Relaxed point defects in Ge3N4 (P31c)

Each is one defect in a periodic cell, named by the atoms that it adds and removes. Nearby atoms may have rearranged, and its site needn't be the most stable one. Unless it was free, the lattice is the bulk crystal's, which may come from another functional.

Ga in place of one Ge atom (GaGe35N48, charge +1, atomic moments summing to 1.4 μB), relaxed in HSE06:
84
Lattice="4.1073 -7.114 5.9397 -8.2146 0 5.9397 -4.1073 -7.114 -5.9397" pbc="T T T"
N -4.107 -7.119 -4.093
N -2.794 -9.384 -2.697
N -6.717 -7.104 -2.696
N -2.786 -4.869 -2.693
N -1.708 -11.792 -1.387
N -5.356 -9.853 -1.379
N -9.323 -6.808 -1.368
N -1.117 -6.814 -1.373
N -1.234 -2.749 -1.351
N -5.855 -4.688 -1.347
Ge -3.768 -8.948 -1.19
Ge -5.849 -6.512 -1.184
Ge -2.723 -5.922 -1.182
N -4.111 -7.13 -1.022
Ge -1.522 -10.653 0.02
Ge -6.555 -10.17 -0.027
Ge -8.484 -7.712 -0.011
Ge -0.228 -7.592 0.014
Ge -5.542 -3.454 -0.021
Ge -2.446 -3.035 -0.003
N -2.822 -9.436 0.257
N -6.757 -7.124 0.271
N -2.802 -4.83 0.273
N -1.215 -11.472 1.628
N -5.894 -9.571 1.599
N -9.336 -7.423 1.603
N -1.041 -7.425 1.613
N -5.35 -4.312 1.606
N -1.768 -2.436 1.603
Ge 0.346 -12.436 1.774
Ge -10.932 -8.316 1.768
Ga -2.671 -8.349 1.783
Ge -5.903 -7.749 1.763
N -4.145 -7.083 1.787
Ge -3.786 -5.24 1.768
Ge -1.732 -0.608 1.771
N -4.098 -11.871 2.599
N -8.226 -4.731 2.588
N 0.013 -4.734 2.602
Ge -5.518 -10.763 2.949
Ge -8.483 -6.513 2.946
Ge -4.346 -13.653 2.968
Ge -2.436 -11.182 2.996
Ge -0.219 -6.524 2.966
Ge 1.68 -4.059 2.96
Ge -6.56 -4.042 2.958
Ge -9.647 -3.637 2.992
Ge -1.412 -3.627 2.953
N -6.899 -11.961 3.228
N -6.763 -7.121 3.236
N 1.517 -7.089 3.225
N -2.779 -4.839 3.222
N -6.932 -2.262 3.233
N -2.785 -9.423 3.282
N -4.1 -7.114 4.547
N -5.366 -9.851 4.563
N -1.084 -6.783 4.579
N -5.889 -4.665 4.564
Ge -6.816 -13.041 4.721
Ge -3.761 -8.933 4.716
Ge -5.833 -6.492 4.694
Ge 2.395 -6.514 4.731
Ge -2.694 -5.916 4.709
Ge -7.877 -1.806 4.742
N -0.004 -9.473 5.555
N -4.118 -2.377 5.555
N -8.219 -9.486 5.685
Ge -0.238 -7.688 5.934
Ge -5.536 -3.482 5.93
Ge -6.467 -10.217 5.962
N -6.905 -11.974 6.207
N -2.814 -9.371 6.211
N -6.68 -7.136 6.17
N 1.499 -7.113 6.204
N -2.822 -4.847 6.18
N -6.897 -2.266 6.207
N -1.095 -7.43 7.549
N -5.337 -4.36 7.542
N -5.911 -9.558 7.572
N -4.098 -7.111 7.641
Ge -2.703 -8.303 7.704
Ge -5.826 -7.715 7.696
Ge -3.768 -5.305 7.692
N -4.096 -7.119 10.695

Ga in place of one Ge atom (GaGe35N48, atomic moments summing to 0.7 μB), relaxed in HSE06:
84
Lattice="4.1073 -7.114 5.9397 -8.2146 0 5.9397 -4.1073 -7.114 -5.9397" pbc="T T T"
N -4.108 -7.117 -4.089
N -2.81 -9.382 -2.697
N -6.723 -7.111 -2.69
N -2.786 -4.869 -2.689
N -1.725 -11.792 -1.369
N -5.356 -9.843 -1.372
N -9.33 -6.81 -1.362
N -1.104 -6.8 -1.354
N -5.866 -4.691 -1.351
N -1.231 -2.755 -1.356
Ge -3.754 -8.95 -1.17
Ge -5.844 -6.513 -1.184
Ge -2.706 -5.923 -1.176
N -4.105 -7.126 -1.015
Ge -1.429 -10.598 0.002
Ge -6.555 -10.173 -0.022
Ge -8.486 -7.711 -0.007
Ge -0.233 -7.697 0.007
Ge -5.542 -3.458 -0.025
Ge -2.445 -3.029 -0.008
N -2.806 -9.445 0.266
N -6.756 -7.131 0.27
N -2.818 -4.817 0.27
N -1.231 -11.495 1.614
N -5.902 -9.573 1.607
N -9.332 -7.428 1.611
N -1.067 -7.374 1.589
N -5.348 -4.313 1.607
N -1.77 -2.435 1.606
Ge 0.337 -12.426 1.775
Ge -10.935 -8.314 1.775
Ga -2.65 -8.347 1.784
Ge -5.903 -7.749 1.766
N -4.143 -7.086 1.78
Ge -3.782 -5.24 1.769
Ge -1.733 -0.605 1.773
N -4.103 -11.87 2.597
N -8.225 -4.737 2.589
N 0.02 -4.724 2.608
Ge -0.223 -6.52 2.939
Ge -4.352 -13.647 2.972
Ge -2.434 -11.181 2.975
Ge -5.521 -10.76 2.967
Ge -8.486 -6.518 2.966
Ge -6.56 -4.052 2.962
Ge 1.688 -4.056 2.98
Ge -9.649 -3.637 2.972
Ge -1.403 -3.623 2.96
N -6.886 -11.98 3.222
N -6.751 -7.097 3.228
N 1.513 -7.09 3.224
N -2.78 -4.832 3.225
N -6.923 -2.266 3.238
N -2.776 -9.424 3.285
N -5.353 -9.872 4.58
N -4.1 -7.12 4.559
N -1.079 -6.775 4.571
N -5.885 -4.669 4.571
Ge -6.823 -13.03 4.736
Ge -3.766 -8.948 4.716
Ge -5.838 -6.502 4.71
Ge 2.386 -6.502 4.732
Ge -2.695 -5.922 4.706
Ge -7.88 -1.803 4.74
N -8.217 -9.487 5.567
N -0.005 -9.47 5.553
N -4.119 -2.378 5.558
Ge -6.555 -10.166 5.938
Ge -0.242 -7.685 5.929
Ge -5.539 -3.484 5.937
N -6.91 -11.961 6.213
N -2.805 -9.37 6.211
N -6.691 -7.148 6.175
N 1.498 -7.128 6.202
N -2.824 -4.85 6.179
N -6.898 -2.262 6.208
N -5.335 -4.357 7.55
N -5.885 -9.562 7.555
N -1.096 -7.431 7.551
Ge -2.706 -8.306 7.705
Ge -5.832 -7.729 7.696
N -4.1 -7.114 7.652
Ge -3.768 -5.31 7.695
N -4.101 -7.117 10.7

Ga in place of one Ge atom (GaGe35N48, charge -1), relaxed in HSE06:
84
Lattice="4.1073 -7.114 5.9397 -8.2146 0 5.9397 -4.1073 -7.114 -5.9397" pbc="T T T"
N -4.108 -7.115 -4.167
N -2.809 -9.389 -2.718
N -6.728 -7.108 -2.708
N -2.784 -4.864 -2.706
N -1.728 -11.789 -1.371
N -5.357 -9.848 -1.373
N -9.327 -6.809 -1.365
N -1.104 -6.8 -1.354
N -5.866 -4.687 -1.351
N -1.235 -2.759 -1.358
Ge -3.757 -8.936 -1.195
N -4.105 -7.128 -1.206
Ge -5.832 -6.518 -1.205
Ge -2.718 -5.931 -1.195
Ge -1.441 -10.583 0
Ge -6.545 -10.163 -0.007
Ge -8.467 -7.705 -0.007
Ge -0.245 -7.695 0.017
Ge -5.537 -3.472 -0.009
Ge -2.449 -3.052 -0.005
N -2.813 -9.425 0.25
N -6.741 -7.129 0.257
N -2.827 -4.835 0.261
N -1.236 -11.483 1.611
N -5.906 -9.554 1.616
N -9.326 -7.424 1.607
N -1.071 -7.397 1.604
N -5.331 -4.311 1.621
N -1.77 -2.444 1.604
Ge 0.332 -12.423 1.763
Ge -10.932 -8.31 1.762
Ga -2.716 -8.302 1.777
Ge -5.837 -7.712 1.76
N -4.15 -7.084 1.786
Ge -3.792 -5.319 1.767
Ge -1.731 -0.61 1.763
N -4.103 -11.857 2.602
N -8.217 -4.743 2.596
N 0.01 -4.73 2.612
Ge -0.237 -6.528 2.946
Ge -4.351 -13.637 2.966
Ge -2.432 -11.16 2.982
Ge -5.521 -10.741 2.966
Ge -8.468 -6.53 2.972
Ge -6.548 -4.06 2.966
Ge 1.68 -4.061 2.972
Ge -9.643 -3.641 2.966
Ge -1.424 -3.636 2.966
N -6.883 -11.97 3.226
N -6.741 -7.109 3.234
N 1.504 -7.092 3.229
N -2.793 -4.843 3.228
N -6.919 -2.272 3.241
N -2.779 -9.405 3.288
N -5.344 -9.869 4.587
N -1.084 -6.773 4.582
N -5.883 -4.678 4.577
Ge -6.822 -13.03 4.732
Ge -3.76 -8.931 4.732
Ge -5.827 -6.517 4.721
Ge 2.385 -6.501 4.73
Ge -2.709 -5.924 4.718
Ge -7.882 -1.806 4.737
N -4.097 -7.12 4.766
N -8.219 -9.485 5.566
N -0.005 -9.478 5.556
N -4.114 -2.376 5.56
Ge -6.556 -10.16 5.935
Ge -0.245 -7.693 5.928
Ge -5.531 -3.485 5.932
N -6.908 -11.956 6.206
N -2.8 -9.385 6.225
N -6.705 -7.142 6.188
N 1.493 -7.128 6.198
N -2.81 -4.84 6.192
N -6.894 -2.266 6.2
N -5.334 -4.362 7.547
N -5.881 -9.559 7.554
N -1.1 -7.429 7.55
Ge -2.709 -8.309 7.709
Ge -5.832 -7.723 7.699
N -4.1 -7.113 7.734
Ge -3.762 -5.311 7.698
N -4.102 -7.117 10.699
